Relaxed structures: Fm-3m Pt(110) on Pnma Sb2S3(100)

4 cells of Pt(110) on 1 of Sb2S3(100), with [001] along [010]; the film is strained by +0.8% and −2.5% in the plane and +1.7% along its normal. The learned potential PET-MAD placed the film on the substrate, for up to three pairs of terminations. DFT then relaxed up to 6 Å on each side of the interface, with the rest of the substrate held and the rest of the film rigid, and the same atoms of each slab alone.

The strained slab of Fm-3m Pt(110) alone (Pt36), relaxed in r2SCAN+rVV10:
36
Lattice="3.8389 0 0 0 11.2201 0 0 0 25.6" pbc="T T F"
Pt 0.439 2.701 7.311
Pt 0.439 5.508 7.312
Pt 0.439 8.312 7.312
Pt 0.439 11.116 7.312
Pt 2.358 1.3 8.542
Pt 2.358 4.106 8.54
Pt 2.358 6.911 8.542
Pt 2.358 9.716 8.543
Pt 0.437 2.705 10.027
Pt 0.437 5.51 10.027
Pt 0.437 8.315 10.027
Pt 0.437 11.12 10.027
Pt 2.356 1.303 11.407
Pt 2.356 4.108 11.406
Pt 2.356 6.913 11.407
Pt 2.356 9.718 11.407
Pt 0.436 2.705 12.808
Pt 0.436 5.51 12.808
Pt 0.436 8.315 12.808
Pt 0.436 11.12 12.808
Pt 2.355 1.303 14.195
Pt 2.355 4.108 14.195
Pt 2.355 6.913 14.195
Pt 2.355 9.718 14.195
Pt 0.436 2.706 15.612
Pt 0.436 5.511 15.612
Pt 0.436 8.316 15.612
Pt 0.436 11.121 15.612
Pt 2.359 1.303 17.104
Pt 2.359 4.108 17.104
Pt 2.359 6.913 17.104
Pt 2.359 9.718 17.104
Pt 0.441 2.704 18.332
Pt 0.441 5.509 18.332
Pt 0.441 8.314 18.332
Pt 0.441 11.119 18.332
